Relaxed structures: amorphous SiO2/HfO2 with an oxide layer of 75% Ra and 25% Sc

Each slab has the added oxide between SiO2 below and HfO2 above. Learned potentials melted, quenched and relaxed it. DFT then relaxed only its middle, for up to 12 steps.

A slab (Hf24O105Ra6Sc2Si24), relaxed in r2SCAN:
161
Lattice="10.5 0 0 0 10.5 0 0 0 30" pbc="T T F"
O 7.549 8.555 5.293
O 10.416 8.448 5.429
O 9.002 6.321 5.474
O 5.518 10.246 5.637
O 6.22 2.295 5.824
Si 8.935 7.883 5.834
O 3.552 1.296 5.934
O 8.865 1.651 6.017
O 2.268 9.375 6.046
O 2.024 6.709 6.086
O 0.997 1.225 6.162
O 0.493 4.634 6.232
Si 5.123 1.172 6.314
O 8.237 4.099 6.284
Si 1.264 8.144 6.333
Si 6.49 9.203 6.371
Si 7.66 2.62 6.536
Si 9.44 5.14 6.502
Si 2.34 0.419 6.568
Si 10.136 1.412 6.987
Si 1.809 5.321 6.953
O 5.609 8.139 7.227
O 3.163 4.462 7.255
O 8.773 8.165 7.442
O 7.305 10.165 7.42
O 9.89 0.076 7.866
O 0.75 8.021 7.882
O 5.156 1.197 7.952
O 10.246 2.674 8.016
O 9.471 5.821 7.98
O 7.465 2.416 8.14
Si 8.641 9.618 8.144
O 2.434 0.303 8.178
O 1.423 5.681 8.506
Si 4.047 4.688 8.647
O 5.323 3.706 8.652
O 4.529 6.225 8.658
Si 0.167 6.698 8.678
Si 5.025 7.752 8.703
Si 6.013 2.256 8.849
O 3.753 8.69 9.119
Si 1.801 0.066 9.643
Si 0.115 2.409 9.601
O 8.52 9.47 9.739
O 6.188 8.152 9.823
O 0.455 0.856 9.987
O 1.514 3.05 10.009
O 3.416 4.596 10.12
O 10.132 6.893 10.19
O 1.438 9.018 10.196
O 5.991 1.957 10.389
O 9.367 2.829 10.478
Si 3.102 8.899 10.623
O 3.092 0.108 10.673
Si 7.26 8.969 10.754
Si 2.262 4.023 11.08
O 1.121 5.158 11.407
O 6.78 10.341 11.462
Si 10.217 5.928 11.575
Sc 10.023 8.712 11.61
Si 6.433 1.396 11.841
O 8.955 4.94 11.813
O 8.122 8.155 11.805
O 3.446 8.107 11.905
Si 8.992 3.29 11.989
O 7.629 2.46 12.321
O 2.805 3.541 12.476
O 0 7.069 12.657
O 5.386 1.469 13.005
O 0.173 9.909 13.004
O 10.026 2.971 13.157
Ra 2.877 1.011 13.326
Ra 2.459 6.341 13.713
Si 0.331 9.882 14.613
Sc 9.78 2.249 14.98
O 1.539 8.852 15.033
O 0.729 0.884 15.097
Ra 5.704 3.083 15.085
O 9.407 9.568 15.347
O 3.899 1.389 15.873
O 8.055 2.288 15.972
O 0.923 6.355 16.041
O 3.137 4.688 16.132
O 6.024 5.999 16.208
O 10.387 3.392 16.457
Hf 1.587 8.118 16.92
Si 9.04 9.406 16.938
Hf 1.28 4.701 17.034
O 7.711 8.473 17.055
Hf 4.506 5.55 17.335
Hf 2.946 1.212 17.494
Hf 7.477 6.528 17.549
O 8.377 4.797 17.594
O 10.249 8.493 17.611
O 2.08 9.968 17.625
O 3.122 7.013 17.689
O 8.885 0.288 17.766
Hf 8.686 2.866 17.78
O 5.026 3.771 18.036
O 1.884 2.823 18.086
O 5.938 6.333 18.843
O 0.821 5.394 18.854
O 4.102 1.274 19.141
O 7.242 2.678 19.277
O 9.943 2.736 19.523
O 8.457 7.007 19.468
Ra 6.673 9.96 19.505
Hf 5.144 3.022 19.881
Ra 10.497 10.029 19.933
Hf 1.528 3.146 20.071
O 3.351 3.86 20.242
O 3.533 9.27 20.163
Hf 10.144 6.091 20.417
Ra 3.239 6.72 20.548
Hf 6.965 6.218 20.666
O 1.747 1.298 20.945
O 8.447 0.852 21.009
Hf 8.475 2.726 20.966
O 8.556 4.904 20.975
Hf 3.616 0.344 21.066
O 5.929 4.519 21.111
O 0.634 7.695 21.051
O 5.507 1.228 21.166
O 0.791 4.601 21.244
O 6.157 7.92 21.216
O 4.57 2.839 22.818
O 9.822 2.842 22.808
O 4.571 6.336 22.818
O 9.823 6.335 22.808
O 4.575 9.836 22.816
O 9.826 9.834 22.808
O 1.85 2.83 23.01
O 7.097 2.835 23.013
O 1.85 6.33 23.012
O 7.099 6.333 23.014
O 1.852 9.831 23.007
O 7.1 9.833 23.009
Hf 0.74 1.08 23.292
Hf 5.987 1.083 23.302
Hf 0.736 4.581 23.295
Hf 5.985 4.585 23.303
Hf 0.739 8.08 23.293
Hf 5.988 8.084 23.302
Hf 3.32 2.829 24.402
Hf 8.575 2.834 24.396
Hf 3.322 6.33 24.402
Hf 8.576 6.332 24.397
Hf 3.322 9.83 24.4
Hf 8.576 9.832 24.394
O 2.175 1.078 24.823
O 4.618 1.083 24.773
O 7.43 1.083 24.823
O 9.87 1.086 24.762
O 2.174 4.578 24.825
O 4.615 4.585 24.776
O 7.428 4.583 24.826
O 9.868 4.586 24.769
O 2.175 8.082 24.824
O 4.617 8.082 24.773
O 7.429 8.085 24.824
O 9.87 8.082 24.764

A slab (Hf24O105Ra6Sc2Si24), relaxed in r2SCAN:
161
Lattice="10.5 0 0 0 10.5 0 0 0 30" pbc="T T F"
O 5.884 4.93 5.466
O 6.747 2.186 5.552
O 7.482 9.965 5.618
O 4.007 6.961 5.75
O 6.456 7.503 5.764
O 4.28 2.982 5.915
O 2.395 1.121 6.034
O 2.08 8.963 5.958
Si 5.82 3.424 6.122
O 1.711 3.65 6.118
O 1.597 6.34 6.087
Si 5.43 6.338 6.193
Si 7.099 0.85 6.418
Si 2.645 7.499 6.44
Si 7.484 8.54 6.43
O 9.919 5.189 6.537
O 8.898 7.745 6.476
Si 2.865 2.581 6.555
Si 1.023 4.974 6.729
Si 1.762 10.338 6.789
O 0.201 0.15 7.118
O 5.765 0.5 7.318
O 8.332 1.097 7.438
Si 9.241 6.435 7.367
O 6.34 3.605 7.662
O 5.428 6.012 7.808
O 2.886 7.628 8.044
O 7.07 8.876 7.978
O 7.943 5.783 8.058
Si 9.657 0.679 8.248
O 3.097 2.569 8.154
O 2.472 10.2 8.232
O 1.308 4.886 8.331
Si 6.574 5.019 8.445
O 10.321 6.966 8.488
Si 6.027 9.979 8.568
O 10.076 2.051 9.043
Si 3.154 8.936 8.966
O 4.735 9.194 9.096
Si 0.493 5.795 9.447
O 9.273 10.076 9.379
Si 3.33 2.519 9.735
O 6.461 0.195 9.945
O 6.333 5.1 10.022
O 9.747 4.981 10.077
O 4.04 1.159 10.267
O 4.125 3.793 10.272
O 1.89 2.552 10.42
O 2.564 8.572 10.39
Si 0.379 2.083 10.523
O 1.471 6.282 10.672
O 7.882 3.082 10.942
Si 5.284 0.479 11.048
Si 5.039 4.917 10.996
O 4.118 6.296 10.998
Si 9.434 10.184 10.994
O 0.339 0.568 11.16
Si 2.764 7.141 11.168
Si 9.092 4.159 11.326
O 10.273 3.066 11.651
O 8.32 0.559 11.817
O 9.717 8.857 11.798
O 4.842 9.659 11.902
O 5.934 1.553 12.062
Si 7.522 1.972 12.092
O 5.514 4.481 12.445
O 8.637 5.095 12.518
O 2.793 7.877 12.657
Sc 0.917 9.321 12.877
Si 3.729 9.262 13.041
O 2.648 10.414 13.202
O 7.833 2.562 13.54
Hf 7.067 4.857 13.826
O 6.59 6.707 14.078
Ra 3.59 2.562 14.256
O 4.484 8.906 14.418
Ra 8.057 9.069 14.398
O 0.15 9.16 14.491
O 0.681 2.114 15.09
Sc 9.265 2.475 15.159
O 5.467 4.612 15.177
O 3.077 6.845 15.442
Hf 5.005 6.706 15.541
O 5.471 0.57 15.64
O 8.076 4.301 15.562
Si 5.046 9.539 15.883
O 2.405 4.079 15.953
O 8.699 0.94 16.231
O 6.113 8.369 16.157
O 0.171 6.176 16.631
Ra 1.387 9.457 16.832
O 2.89 1.415 16.893
Hf 1.382 2.688 16.91
Hf 2.165 5.885 16.994
O 9.828 3.203 17.082
Hf 6.172 4.472 17.087
O 4.078 9.562 17.163
Hf 9.161 5.137 17.292
O 4.716 5.85 17.347
O 7.442 6.06 17.421
Hf 4.754 1.091 17.655
O 4.975 3.056 17.784
Hf 8.74 1.627 18.095
O 6.795 0.852 18.23
O 2.217 7.353 18.236
O 0.362 1.152 18.317
O 7.616 3.529 18.348
O 1.64 4.191 18.454
O 9.474 5.26 19.374
O 4.606 0.681 19.596
O 8.784 0.302 19.755
Ra 3.726 8.322 20.095
Hf 6.551 0.577 20.218
O 9.495 2.777 20.216
Hf 0.595 4.24 20.175
Ra 8.918 7.86 20.226
Ra 3.996 3.608 20.272
Hf 7.899 4.082 20.306
Hf 0.225 0.834 20.352
O 1.188 9.657 20.701
O 1.503 2.435 20.82
O 6.675 2.527 20.847
O 6.98 5.728 20.82
O 1.569 5.729 20.904
O 6.648 9.27 20.862
O 0.031 0.671 22.495
O 5.283 0.668 22.498
O 0.028 4.158 22.506
O 5.278 4.158 22.5
O 0.03 7.657 22.495
O 5.281 7.659 22.493
O 2.556 0.661 22.686
O 7.806 0.665 22.694
O 2.552 4.157 22.7
O 7.803 4.162 22.703
O 2.552 7.655 22.684
O 7.803 7.663 22.691
Hf 1.436 2.408 22.985
Hf 6.688 2.412 22.988
Hf 1.435 5.906 22.985
Hf 6.688 5.911 22.982
Hf 1.44 9.409 22.973
Hf 6.691 9.413 22.981
Hf 4.022 0.658 24.077
Hf 9.275 0.662 24.08
Hf 4.023 4.156 24.082
Hf 9.272 4.161 24.089
Hf 4.021 7.656 24.072
Hf 9.272 7.661 24.078
O 5.311 5.91 24.449
O 0.064 9.413 24.44
O 5.311 9.409 24.444
O 0.064 2.408 24.459
O 2.872 2.404 24.512
O 5.312 2.41 24.457
O 8.124 2.411 24.516
O 0.062 5.913 24.456
O 2.873 5.911 24.508
O 8.122 5.916 24.51
O 2.873 9.406 24.498
O 8.125 9.412 24.509

A slab (Hf24O105Ra6Sc2Si24), relaxed in r2SCAN:
161
Lattice="10.5 0 0 0 10.5 0 0 0 30" pbc="T T F"
O 0.84 8.941 5.339
O 9.098 7.178 5.581
O 3.725 9.862 5.602
O 5.346 7.885 5.658
O 8.989 4.465 5.844
O 6.382 10.398 5.793
O 1.665 0.791 5.906
O 8.192 1.866 5.999
O 4.191 5.452 6.034
Si 2.143 9.735 6.043
O 2.261 3.598 6.07
O 6.791 5.821 6.059
Si 9.937 8.491 6.118
Si 5.168 9.394 6.226
O 8.937 9.77 6.208
Si 8.383 5.905 6.328
Si 7.77 0.373 6.507
Si 5.375 6.476 6.457
Si 1.586 2.216 6.668
Si 9.028 3.075 6.695
O 0.037 2.566 6.874
Si 2.922 4.879 6.862
O 1.899 6.135 7.101
O 2.336 8.826 7.404
O 10.449 7.977 7.573
Si 1.474 7.513 7.881
O 5.347 9.317 7.854
O 8.534 5.994 7.953
O 7.542 0.557 8.102
O 2.355 1.893 8.054
O 5.153 6.781 8.054
O 8.458 3.424 8.193
O 3.437 4.273 8.293
Si 5.214 8.133 8.969
Si 2.932 2.97 9.108
Si 8.52 4.809 9.064
O 9.192 9.549 9.45
Si 7.618 9.965 9.378
O 1.632 7.115 9.476
O 6.682 8.569 9.649
O 3.95 8.572 9.9
O 4.076 2.247 10.042
O 9.816 4.883 10.022
O 7.204 5.067 9.991
O 1.723 3.381 10.08
O 1.301 9.85 10.205
O 7.273 0.375 10.677
Si 10.206 9.947 10.685
Si 2.757 9.344 10.783
O 9.797 1.01 11.052
O 7.896 2.93 11.094
Si 1.739 6.764 11.078
O 2.558 5.399 11.441
O 3.423 0.115 11.545
Si 8.276 1.408 11.455
Si 7.284 4.385 11.467
Si 3.94 1.689 11.583
Si 1.952 3.862 11.613
Si 9.984 5.127 11.622
O 0.272 6.544 11.771
O 2.374 8.1 11.794
O 9.815 9.006 11.912
O 5.903 4.481 12.244
O 2.87 2.711 12.29
O 0.469 4.006 12.268
O 8.508 5.163 12.29
O 5.298 1.642 12.436
O 7.917 1.275 13.02
Ra 6.785 8.254 13.344
Si 6.415 1.568 13.651
Hf 10.493 8.802 13.845
O 0.99 10.404 13.842
Si 5.635 4.476 13.921
O 6.47 3.048 14.348
O 4.132 4.338 14.378
Sc 2.742 9.521 14.448
O 6.377 5.796 14.456
O 4.525 8.621 14.502
O 6.226 0.315 14.591
O 1.491 7.977 14.875
O 8.962 8.911 15
O 3.296 0.049 15.963
Ra 3.874 6.428 16.124
Sc 5.14 9.883 16.12
Ra 8.061 5.141 16.48
Ra 8.593 0.813 16.559
Ra 3.604 2.624 16.58
O 0.134 4.239 16.708
O 5.877 0.944 17.189
O 5.616 8.266 17.198
O 5.417 4.548 17.364
Ra 0.518 8.063 17.773
O 9.505 5.987 18.482
Hf 0.414 4.429 18.576
O 1.968 5.869 18.614
O 9.887 10.267 18.597
O 9.92 2.533 18.777
O 7.372 9.786 18.844
O 2.062 10.036 18.839
O 1.971 2.769 18.851
O 7.323 2.807 18.852
O 6.866 6.269 19.043
Hf 6.148 1.019 19.157
Hf 5.927 4.348 19.236
Hf 6.008 8.198 19.161
Hf 0.724 1.06 19.371
O 4.756 2.457 19.447
O 4.132 7.678 19.702
O 4.955 10.043 19.819
O 4.29 4.783 20.298
Hf 8.579 6.263 20.318
O 9.65 7.994 20.268
Hf 2.847 6.242 20.38
Hf 3.115 9.559 20.401
Hf 8.731 9.739 20.407
Hf 8.678 2.791 20.462
Hf 3.129 2.982 20.492
O 9.729 4.514 20.466
O 2.245 1.045 20.908
O 9.911 0.991 20.879
O 7.3 1.051 20.884
O 7.227 4.439 20.916
O 1.93 7.992 20.949
O 7.182 8.097 20.902
O 1.865 4.495 20.966
O 3.17 2.763 22.578
O 8.419 2.774 22.57
O 3.172 6.268 22.577
O 8.422 6.26 22.57
O 3.168 9.765 22.578
O 8.416 9.761 22.569
O 0.645 2.767 22.764
O 5.892 2.767 22.765
O 0.647 6.268 22.769
O 5.895 6.265 22.762
O 0.642 9.767 22.764
O 5.891 9.767 22.765
Hf 1.762 1.016 23.06
Hf 7.008 1.016 23.053
Hf 1.764 4.516 23.06
Hf 7.016 4.516 23.055
Hf 1.764 8.017 23.062
Hf 7.011 8.016 23.052
Hf 4.43 2.764 24.16
Hf 9.677 2.766 24.154
Hf 4.432 6.264 24.158
Hf 9.677 6.264 24.156
Hf 4.427 9.764 24.161
Hf 9.675 9.764 24.153
O 3.136 1.015 24.532
O 8.385 1.017 24.518
O 3.141 4.517 24.53
O 8.388 4.518 24.531
O 3.138 8.018 24.534
O 8.386 8.013 24.522
O 0.325 1.016 24.582
O 5.578 1.016 24.585
O 0.329 4.514 24.584
O 5.583 4.515 24.583
O 0.327 8.017 24.585
O 5.581 8.014 24.581

A slab (Hf24O105Ra6Sc2Si24), relaxed in r2SCAN:
161
Lattice="10.5 0 0 0 10.5 0 0 0 30" pbc="T T F"
O 9.739 0.756 5.29
O 1.187 9.284 5.42
O 9.006 8.667 5.618
O 8.738 3.546 5.717
O 8.251 6.157 5.701
Si 10.173 9.781 5.876
O 3.973 8.956 6.019
O 6.047 0.08 6.135
O 2.245 6.961 6.077
Si 9.345 2.083 6.2
O 5.645 2.652 6.226
O 3.972 4.904 6.226
O 6.487 8.022 6.288
Si 2.411 8.58 6.291
Si 8.047 7.609 6.415
Si 8.325 4.835 6.638
O 3.032 2.526 6.744
Si 5.438 9.182 6.694
Si 6.451 1.424 6.938
O 0.265 2.458 6.867
Si 4.377 3.445 6.858
Si 2.793 5.747 7.005
O 8.058 1.578 7.061
Si 1.647 2.975 7.499
O 1.712 4.614 7.477
O 6.914 4.845 7.485
O 10.213 9.863 7.497
O 9.506 5.06 7.751
O 2.159 9.079 7.827
O 8.411 7.379 8.024
O 3.34 6.514 8.317
O 5.422 9.258 8.337
O 4.755 3.789 8.418
O 0.404 7.352 8.42
Si 0.667 8.96 8.441
O 5.941 1.275 8.471
Si 9.608 6.411 8.649
O 1.731 2.239 8.928
Si 6.05 4.673 8.866
Si 6.09 10.374 9.279
O 5.692 6.128 9.423
O 7.696 10.277 9.462
O 9.654 1.56 9.715
O 7.052 3.812 9.769
Si 4.137 6.446 9.795
O 0.672 9.54 9.943
Si 0.584 2.245 10.12
O 9.423 6.01 10.188
Si 8.524 0.684 10.501
O 4.023 7.861 10.576
O 0.276 3.747 10.663
O 5.431 10.215 10.73
O 3.779 5.277 10.896
O 2.927 10.057 11.216
O 7.59 1.746 11.348
Si 7.158 3.318 11.281
Si 9.792 4.89 11.286
Si 1.358 10.194 11.264
O 1.067 1.304 11.355
Si 4.315 9.249 11.429
O 9.024 10.127 11.592
O 8.448 4.151 11.875
O 5.744 3.516 11.997
Si 4.535 4.632 12.348
O 0.042 5.617 12.516
O 0.762 9.445 12.586
Si 9.625 9.389 12.911
O 9.146 7.838 13.028
O 4.61 9.038 12.965
O 5.262 5.871 13.066
O 3.376 4.059 13.256
Ra 2.751 6.904 13.291
Si 9.871 6.531 13.796
Ra 9.769 2.689 14.081
O 9.192 10.256 14.174
Ra 6.422 0.056 14.422
O 8.877 5.549 14.53
O 0.575 7.125 14.649
O 7.202 2.539 15.187
Ra 6.525 5.227 15.289
O 0.757 2.884 16.022
Ra 0.037 9.15 16.372
Ra 3.309 2.335 16.535
O 5.702 0.706 17.048
O 1.896 0.144 17.204
O 8.847 0.972 17.214
Hf 7.08 2.236 17.153
Sc 10.193 2.541 17.551
O 5.803 3.833 17.615
O 8.502 3.702 17.854
O 7.171 6.111 18.838
O 3.667 6.453 18.838
O 0.159 6.453 18.864
O 3.706 1.269 18.961
O 0.32 3.893 19.04
O 3.5 3.939 19.02
O 3.752 9.245 18.993
O 7.22 9.245 18.964
O 0.058 9.253 18.99
O 0.186 1.255 19.076
O 7.157 1.349 19.092
Hf 5.249 5.214 19.142
Hf 2.01 0.018 19.172
Hf 5.402 0.052 19.204
Hf 9.038 5.263 19.211
Hf 8.902 0.083 19.359
Sc 1.928 5.308 19.411
Hf 3.654 2.612 20.53
Hf 7.152 7.84 20.464
Hf 0.178 7.873 20.486
Hf 3.685 7.865 20.465
Hf 0.287 2.606 20.622
O 5.427 6.737 20.639
Hf 7.163 2.574 20.68
O 8.906 6.772 20.674
O 1.972 1.479 20.76
O 5.406 1.466 20.798
O 8.934 1.505 20.848
O 5.562 4.026 20.8
O 1.928 6.772 20.759
O 8.775 4.058 20.855
O 1.909 9.259 20.913
O 5.473 9.273 20.935
O 8.901 9.294 20.986
O 1.911 4.009 21.059
O 0.154 2.891 22.646
O 3.679 2.892 22.649
O 0.169 8.142 22.644
O 3.689 8.143 22.642
O 7.179 8.14 22.647
O 7.167 2.889 22.652
O 0.17 0.169 22.837
O 3.674 0.171 22.835
O 7.173 0.171 22.844
O 0.171 5.417 22.844
O 3.677 5.418 22.845
O 7.173 5.42 22.85
Hf 1.921 4.311 23.129
Hf 5.424 4.305 23.138
Hf 8.918 4.305 23.135
Hf 1.923 9.56 23.122
Hf 5.425 9.556 23.125
Hf 8.92 9.555 23.128
Hf 0.166 1.642 24.229
Hf 3.671 1.641 24.23
Hf 7.169 1.642 24.237
Hf 0.175 6.894 24.23
Hf 3.679 6.896 24.23
Hf 7.177 6.896 24.236
O 1.92 0.501 24.647
O 1.913 2.941 24.596
O 5.418 2.939 24.614
O 8.912 2.939 24.613
O 1.93 8.194 24.593
O 5.429 8.193 24.605
O 8.925 8.191 24.607
O 5.416 0.496 24.653
O 8.921 0.496 24.655
O 8.928 5.749 24.659
O 1.925 5.754 24.653
O 5.424 5.75 24.661

A slab (Hf24O105Ra6Sc2Si24), relaxed in r2SCAN:
161
Lattice="10.5 0 0 0 10.5 0 0 0 30" pbc="T T F"
O 0.157 7.94 5.437
O 8.508 2.124 5.47
O 2.84 7.321 5.52
O 8 7.351 5.481
O 0.565 1.267 5.624
O 2.162 9.77 5.634
O 5.884 2.443 5.709
O 5.411 6.386 5.685
O 3.276 1.653 5.84
O 7.429 4.682 5.838
O 9.048 9.944 5.835
Si 1.643 8.293 6.017
Si 9.534 1 6.103
Si 7.337 3.072 6.143
Si 9.2 8.319 6.087
Si 1.981 0.748 6.249
Si 6.974 6.236 6.156
Si 3.934 6.487 6.379
O 3.195 5.057 6.604
Si 4.66 1.943 6.659
O 4.979 0.571 7.475
O 1.437 8.235 7.614
O 9.583 1.3 7.706
O 4.41 3.12 7.748
O 9.196 7.953 7.689
O 7.467 2.858 7.751
O 7.012 6.582 7.758
O 4.149 7.168 7.821
O 1.915 0.639 7.895
Si 3.121 4.091 7.892
O 1.792 3.168 8.024
O 7.395 0.229 8.321
Si 8.22 1.629 8.509
Si 5.835 0.018 8.728
Si 8.152 7.243 8.718
Si 1.58 9.165 8.896
Si 1.863 1.843 8.986
O 5.521 8.997 8.952
Si 4.311 7.992 9.172
O 3.272 4.63 9.436
O 9.259 6.077 9.36
O 3.045 8.987 9.476
O 0.43 9.563 9.805
O 0.608 1.762 9.993
O 8.527 1.893 10.024
O 3.07 2.043 10.005
O 7.749 8.095 9.97
O 5.665 0.953 10.061
O 4.472 6.954 10.343
Si 3.33 3.539 10.668
O 9.924 3.942 10.743
Si 9.855 2.36 10.809
Si 9.674 5.514 10.81
O 4.799 3.241 11.264
Si 5.614 1.806 11.45
O 0.552 6.047 11.58
O 2.265 3.956 11.823
O 8.455 5.904 11.803
Ra 9.43 8.905 11.769
O 7.021 2.43 12.025
Si 4.453 6.949 11.963
O 9.618 1.813 12.313
O 5.735 5.943 12.275
O 3.082 6.267 12.46
O 4.529 8.425 12.523
O 5.01 0.925 12.645
Si 1.735 5.368 12.582
Si 7.249 6.326 12.768
O 7.752 0.077 12.93
Si 8.099 1.65 13.021
O 7.209 7.915 13.127
Sc 5.923 9.657 13.149
Ra 5.213 3.735 14.111
O 1.323 5.25 14.124
O 7.516 5.705 14.227
O 7.981 2.25 14.485
O 5.823 9.251 15.094
O 5.066 6.336 15.222
Hf 6.718 7.424 15.267
O 8.516 8.166 15.913
Ra 8.858 4.255 16.137
O 3.417 4.119 16.161
Ra 3.307 9.429 16.168
Sc 1.828 5.522 16.298
O 6.298 4.081 16.415
Ra 6.962 0.732 16.599
O 1.639 1.622 16.614
O 4.41 1.265 16.792
O 3.089 6.756 16.923
Hf 4.96 5.373 17.037
O 0.063 6.808 17.033
Si 9.587 8.104 17.115
O 10.408 9.521 17.1
O 6.667 6.728 17.211
Hf 3.235 2.604 17.499
O 9.216 1.744 17.785
Hf 0.496 0.761 17.911
O 1.819 4.477 18.182
O 4.766 3.673 18.533
O 8.652 8.236 18.579
O 5.473 9.143 18.624
O 8.714 4.056 18.811
O 1.968 9.982 18.751
Hf 6.556 7.466 19.029
O 4.918 6.197 19.14
O 1.807 2.047 19.286
Ra 2.134 7.352 19.352
Hf 8.686 2.202 19.687
O 7.343 0.633 19.817
O 10.092 0.629 19.938
Hf 1.581 3.978 20.049
O 4.112 1.11 20.206
Hf 5.397 4.494 20.202
O 0.351 5.663 20.211
O 7.185 6 20.279
Hf 8.939 9.511 20.274
Hf 5.476 10.209 20.297
Hf 8.991 5.123 20.401
Hf 2.359 0.284 20.461
O 10.24 3.24 20.782
O 7.123 3.353 20.759
O 3.505 3.893 20.813
O 0.022 8.582 20.841
O 7.04 8.698 20.776
O 3.617 9.11 20.815
O 1.817 4.694 22.428
O 5.314 4.7 22.425
O 8.816 4.694 22.423
O 1.818 9.942 22.427
O 5.316 9.949 22.423
O 8.813 9.945 22.424
O 1.815 2.165 22.619
O 5.315 2.172 22.618
O 8.816 2.168 22.619
O 1.815 7.415 22.621
O 5.315 7.422 22.624
O 8.816 7.417 22.614
Hf 0.067 3.282 22.909
Hf 3.564 3.285 22.909
Hf 7.066 3.286 22.906
Hf 0.066 8.531 22.906
Hf 3.564 8.534 22.911
Hf 7.066 8.536 22.907
Hf 1.815 0.695 24.011
Hf 5.315 0.699 24.008
Hf 8.814 0.697 24.009
Hf 1.815 5.945 24.012
Hf 5.315 5.949 24.012
Hf 8.815 5.948 24.006
O 0.065 1.843 24.438
O 3.564 1.845 24.435
O 7.064 1.846 24.433
O 0.065 4.652 24.38
O 3.566 4.653 24.384
O 7.066 4.654 24.38
O 0.062 7.094 24.435
O 3.563 7.095 24.439
O 7.068 7.096 24.434
O 0.064 9.901 24.378
O 3.566 9.903 24.384
O 7.065 9.904 24.382

A slab (Hf24O105Ra6Sc2Si24), relaxed in r2SCAN:
161
Lattice="10.5 0 0 0 10.5 0 0 0 30" pbc="T T F"
O 2.934 7.616 5.354
O 2.021 5.082 5.508
O 2.283 10.496 5.722
O 10.009 3.853 5.873
O 4.697 5.555 5.912
Si 3.159 6.142 6.038
O 1.854 2.555 6.128
O 7.084 4.106 6.129
Si 2.674 8.983 6.236
Si 1.091 3.98 6.306
O 6.705 0.15 6.487
Si 2.622 1.268 6.706
O 4.266 1.364 6.694
Si 8.585 3.684 6.719
O 9.384 10.019 6.683
Si 6.032 5.204 6.802
O 4.204 9.258 6.813
Si 5.177 0.056 7.093
O 8.49 2.088 7.063
O 6.965 6.523 7.056
O 1.292 8.655 7.068
Si 8.154 0.487 7.214
O 9.471 7.399 7.286
Si 10.236 8.835 7.479
O 2.877 6.383 7.625
O 1.141 4.42 7.872
O 8.774 4.814 7.9
Si 8.352 6.4 7.918
O 2.164 1.002 8.266
O 5.543 4.683 8.276
Si 2.068 5.465 8.689
O 5.476 10.496 8.656
O 8.065 0.122 8.792
O 10.206 9.215 9.059
O 7.614 6.195 9.422
O 3.1 4.563 9.546
Si 6.154 5.373 9.707
O 1.161 6.287 9.778
O 5.086 6.624 9.803
Si 2.219 1.399 9.863
Si 9.054 9.967 9.899
Si 6.351 10.157 10.047
O 5.67 3.833 10.29
O 3.551 2.183 10.394
O 1.006 2.354 10.377
Si 4.088 3.724 10.487
O 3.141 8.134 10.467
O 7.776 9.245 10.587
O 2.079 0.036 10.709
O 9.663 0.62 10.782
O 6.504 1.092 10.775
Si 4.631 7.699 10.883
O 5.415 9.117 10.909
O 9.117 3.351 10.994
Si 10.104 2.136 11.184
O 9.441 6.791 11.225
Si 0.547 6.697 11.267
Si 2.288 9.111 11.414
O 6.568 5.574 11.587
O 0.94 8.278 11.676
Sc 8.556 5.106 11.797
O 4.021 4.409 12.015
Si 6.432 1.524 12.342
O 4.627 6.967 12.367
O 0.893 5.673 12.479
Si 5.244 5.417 12.552
O 4.987 0.858 12.764
O 10.341 1.903 12.804
O 3.097 9.38 12.814
O 6.45 3.02 12.862
O 7.778 0.79 12.992
Ra 8.262 8.509 13.472
Si 4.216 10.243 13.64
Ra 2.457 2.851 13.731
O 8.687 5.489 13.724
Si 9.079 1.433 13.811
O 5.516 5.212 14.119
Hf 0.068 5.834 14.499
O 5.315 9.396 14.483
O 8.618 2.752 14.588
O 9.596 0.254 14.749
O 3.409 0.521 14.814
Sc 6.84 3.682 14.785
O 0.064 7.711 14.83
O 1.907 5.034 15.059
Ra 3.822 6.91 15.352
O 5.861 2.102 15.801
Ra 1.107 9.899 16.16
Hf 5.093 0.166 16.253
O 1.395 2.456 16.321
O 10.206 5.095 16.341
O 7.036 4.162 16.843
Hf 1.474 4.242 16.989
O 3.767 9.255 16.99
O 6.785 9.991 16.962
Ra 9.216 2.168 17.064
O 3.473 5.055 17.236
O 4.299 1.483 17.72
Hf 5.842 2.9 17.799
Ra 8.541 5.794 18.379
O 10.475 3.875 18.576
O 6.997 1.648 18.694
O 2.011 7.215 18.655
O 9.497 0.091 18.788
Hf 7.578 10.076 18.821
Hf 3.38 8.792 18.911
O 2.39 3.586 18.957
O 4.705 7.154 19.023
O 7.359 8.041 18.987
O 2.007 10.489 19.046
Hf 3.68 5.404 19.155
Hf 3.047 1.728 19.255
O 5.203 4.066 19.471
O 5.069 9.694 19.785
O -0.001 8.785 20.397
Hf 0.247 0.237 20.492
Hf 0.484 3.699 20.457
Hf 1.018 7.155 20.477
Hf 6.019 7.901 20.454
O 2.363 5.444 20.684
O 4.279 1.685 20.785
O 1.657 1.949 20.787
O 10.182 5.589 20.78
O 2.826 8.459 20.845
O 7.32 9.77 20.835
O 9.651 2.085 20.887
O 7.569 4.864 20.948
Hf 5.868 4.16 21.563
O 4.903 6.063 21.562
Hf 5.734 0.372 21.651
O 6.647 2.295 21.931
O 7.28 7.298 22.025
O 1.717 0.051 22.282
O 5.244 8.743 22.284
O 9.728 0.026 22.406
O 1.352 3.907 22.408
O 1.571 7.167 22.422
Hf 2.928 1.915 22.544
Hf 8.534 1.772 22.697
O 3.977 3.733 22.697
Hf 2.871 5.528 22.722
Hf 8.567 5.595 22.662
O 9.614 7.385 22.66
Hf 3.159 8.952 22.731
O 9.223 3.691 22.901
O 4.155 0.375 22.969
O 7.227 0.188 23.065
Hf 8.23 8.894 23.067
O 6.658 5.107 23.442
Hf 5.785 6.971 23.521
O 3.789 7.118 23.782
Hf 0.535 0.124 23.995
Hf 0.359 3.74 24.102
Hf 0.474 7.278 24.121
O 1.748 1.956 24.207
O 9.743 1.774 24.389
O 1.74 5.382 24.43
O 9.764 5.565 24.442
O 1.828 9.003 24.361
O 7.06 8.098 24.472
O 9.801 9.035 24.546
